Relaxed structures: P4/nmm LaCuOSe(100) on Ima2 Sr2In2O5(100)

2 cells of LaCuOSe(100) on 2 of Sr2In2O5(100), with [010] along [01-1]; the film is strained by +4.4% and −4.5% in the plane and +0.5% along its normal. The learned potential PET-MAD placed the film on the substrate, for up to three pairs of terminations. DFT then relaxed up to 6 Å on each side of the interface, with the rest of the substrate held and the rest of the film rigid, and the same atoms of each slab alone.

The interface (18 Cu, 24 In, 18 La, 78 O, 18 Se and 24 Sr atoms), relaxed in r2SCAN+rVV10:
180
Lattice="5.8194 6.0588 0 -5.8194 6.0588 0 0 0 56" pbc="T T F"
O -2.918 3.75 7.043
O 2.901 3.75 7.043
In -2.977 5.621 7.378
In 2.843 5.621 7.378
O -3.175 6.617 9.061
O 2.644 6.617 9.061
O -0.333 2.569 9.254
O -0.333 8.628 9.254
Sr -2.775 2.961 9.437
Sr -2.775 9.02 9.437
Sr 0.003 0.275 9.733
Sr 0.003 6.334 9.733
O -4.378 4.578 11.064
O 1.442 4.578 11.064
O -1.481 4.659 11.076
O 4.338 4.659 11.076
In -0.044 3.071 11.265
In -0.044 9.13 11.265
In -2.956 6.096 11.408
In 2.863 6.096 11.408
O 1.397 1.531 11.613
O 1.397 7.59 11.613
O -1.492 7.551 11.694
O 4.327 7.551 11.694
Sr -2.884 3.174 13.03
Sr 2.935 3.174 13.03
Sr 0.026 5.915 13.03
Sr 0.026 11.973 13.03
O -0.298 3.508 13.523
O -3.207 5.58 13.523
O 2.612 5.58 13.523
O -0.298 9.567 13.523
O -0.631 0.711 15.295
In 0.189 2.652 15.295
In -2.721 6.436 15.295
In 3.099 6.436 15.295
O -0.631 6.77 15.295
O -3.541 8.377 15.295
O 2.279 8.377 15.295
In 0.189 8.711 15.295
O -0.298 3.508 17.066
O -3.207 5.58 17.066
O 2.612 5.58 17.066
O -0.298 9.567 17.066
Sr -2.884 3.174 17.56
Sr 2.935 3.174 17.56
Sr 0.026 5.915 17.56
Sr 0.026 11.973 17.56
O 1.429 1.55 18.991
O -1.481 7.538 18.991
O 4.338 7.538 18.991
O 1.429 7.609 18.991
In -0.049 3.029 19.258
In -2.959 6.059 19.258
In 2.86 6.059 19.258
In -0.049 9.088 19.258
O 1.428 4.509 19.525
O -1.481 4.579 19.525
O 4.338 4.579 19.525
O 1.429 10.568 19.525
Sr 0.026 0.144 20.956
Sr 0.026 6.203 20.956
Sr -2.884 8.944 20.956
Sr 2.935 8.944 20.956
O -0.298 2.551 21.45
O -3.207 6.537 21.45
O 2.612 6.537 21.45
O -0.298 8.61 21.45
In 0.189 3.407 23.221
O -3.541 3.741 23.221
O 2.279 3.741 23.221
O -0.631 5.347 23.221
In -2.721 5.682 23.221
In 3.099 5.682 23.221
In 0.189 9.465 23.221
O -0.631 11.406 23.221
O -0.298 2.551 24.993
O -3.207 6.537 24.993
O 2.612 6.537 24.993
O -0.298 8.61 24.993
Sr -2.895 8.912 25.442
Sr 0.082 0.161 25.461
Sr -2.785 2.938 25.473
Sr 0.017 6.168 25.494
O 1.509 4.435 26.872
O -1.386 4.663 26.931
O 1.5 10.435 26.874
O 4.385 4.678 26.988
In 2.85 6.084 27.039
In -0.059 9.04 27.145
In -2.997 6.022 27.167
O 1.277 1.425 27.424
In -0.086 3.058 27.368
O -1.63 7.635 27.411
O 1.281 7.344 27.576
O 4.151 7.676 27.645
Sr 2.719 3.255 28.721
Sr -0.069 11.931 28.92
Sr -0.32 5.988 29.015
Sr 2.617 9.116 29.103
O -2.894 5.499 29.285
O 0.137 9.32 29.259
O 0.284 3.634 29.514
O 3.854 5.039 30.266
O -2.867 8.425 30.963
In -0.969 9.408 30.976
In -3.276 6.404 31.073
O -5.309 6.351 31.333
La 0.704 3.291 31.89
La 3.895 6.256 32.329
Se 1.199 8.621 32.321
O -1.432 2.415 32.369
O 1.752 5.275 32.486
Se -1.478 5.694 32.648
Cu 0.9 10.892 32.67
Cu -0.97 7.988 33.205
La -1.997 3.099 34.534
O 0.265 3.686 34.493
La 1.006 5.946 34.534
Se -4.982 6.244 34.607
O 3.212 6.833 34.556
Se -2.191 9.408 34.565
Cu -2.591 6.822 34.732
Cu 0.187 9.897 34.882
La 1.134 2.887 36.548
Cu -1.219 8.212 36.531
O -1.133 2.223 36.603
Cu -4.111 5.128 36.638
O 1.812 5.193 36.619
Se -1.619 5.699 36.645
La 4.077 5.972 36.578
Se 1.288 8.681 36.636
La -1.968 3.037 38.638
O 0.322 3.721 38.638
La 0.941 6.066 38.638
Se -4.998 6.247 38.637
Cu -2.549 6.793 38.635
O 3.232 6.75 38.638
Se -2.088 9.277 38.637
Cu 0.361 9.823 38.635
O -1.118 2.192 40.67
La 1.176 2.88 40.669
Cu -4.061 5.178 40.669
O 1.791 5.222 40.67
Se -1.616 5.721 40.669
La 4.086 5.91 40.669
Cu -1.152 8.208 40.669
Se 1.294 8.751 40.669
La -1.968 3.037 42.702
O 0.322 3.721 42.701
La 0.941 6.066 42.702
Se -4.998 6.247 42.701
Cu -2.549 6.793 42.699
O 3.232 6.75 42.701
Se -2.088 9.277 42.701
Cu 0.361 9.823 42.699
La 1.171 2.904 44.697
Cu -4.04 5.051 44.67
Se -1.586 5.633 44.702
La 4.081 5.933 44.697
Cu -1.13 8.081 44.67
Se 1.323 8.662 44.702
O -1.129 2.208 44.768
O 1.781 5.238 44.768
Se -4.963 6.268 46.597
Se -2.054 9.297 46.597
Cu -2.407 6.639 46.717
Cu 0.503 9.669 46.717
O 0.351 3.697 46.834
O 3.26 6.727 46.834
La -1.905 2.949 46.92
La 1.004 5.978 46.92
Cu -3.824 5.063 48.333
Cu -0.915 8.092 48.333
La 1.343 2.757 48.622
La 4.252 5.787 48.622
O -0.819 1.906 48.759
O 2.091 4.936 48.759
Se -1.696 5.933 48.955
Se 1.214 8.963 48.955

The strained slab of P4/nmm LaCuOSe(100) alone (18 Cu, 18 La, 18 O and 18 Se atoms), relaxed in r2SCAN+rVV10:
72
Lattice="5.8194 6.0588 0 -5.8194 6.0588 0 0 0 30.24" pbc="T T F"
Se -1.791 6.027 6.805
Se 1.118 9.056 6.805
O -0.789 1.88 6.964
O 2.121 4.909 6.964
La 1.359 2.726 7.139
La 4.269 5.756 7.139
Cu -3.862 5.094 7.54
Cu -0.952 8.123 7.54
La -1.902 2.945 8.822
La 1.007 5.974 8.822
O 0.347 3.698 8.908
O 3.257 6.727 8.908
Cu -2.39 6.615 9.071
Cu 0.52 9.645 9.071
Se -4.997 6.35 9.217
Se -2.087 9.379 9.217
O -1.152 2.234 10.997
O 1.758 5.264 10.997
La 1.153 2.92 11.074
Cu -4.095 5.04 11.08
Se -1.618 5.633 11.091
La 4.063 5.95 11.074
Cu -1.185 8.07 11.08
Se 1.292 8.662 11.091
La -1.982 3.05 13.085
O 0.308 3.734 13.085
La 0.928 6.079 13.085
Se -5.011 6.26 13.084
Cu -2.562 6.806 13.082
O 3.218 6.763 13.085
Se -2.102 9.29 13.084
Cu 0.348 9.836 13.082
O -1.132 2.205 15.117
La 1.163 2.893 15.116
Cu -4.075 5.191 15.116
O 1.778 5.235 15.117
Se -1.629 5.734 15.116
La 4.072 5.923 15.116
Cu -1.165 8.221 15.116
Se 1.28 8.764 15.116
La -1.982 3.05 17.149
O 0.308 3.734 17.149
La 0.928 6.079 17.149
Se -5.011 6.26 17.148
Cu -2.562 6.806 17.146
O 3.218 6.763 17.149
Se -2.102 9.29 17.148
Cu 0.348 9.836 17.146
La 1.157 2.917 19.144
Cu -4.053 5.064 19.117
Se -1.6 5.646 19.149
La 4.067 5.946 19.144
Cu -1.144 8.094 19.117
Se 1.31 8.675 19.149
O -1.143 2.221 19.215
O 1.767 5.251 19.215
Se -4.977 6.281 21.044
Se -2.067 9.31 21.044
Cu -2.421 6.652 21.164
Cu 0.489 9.682 21.164
O 0.337 3.711 21.281
O 3.247 6.74 21.281
La -1.919 2.962 21.367
La 0.991 5.991 21.367
Cu -3.838 5.076 22.78
Cu -0.928 8.105 22.78
La 1.329 2.77 23.069
La 4.239 5.8 23.069
O -0.833 1.919 23.206
O 2.077 4.949 23.206
Se -1.709 5.946 23.403
Se 1.201 8.976 23.403
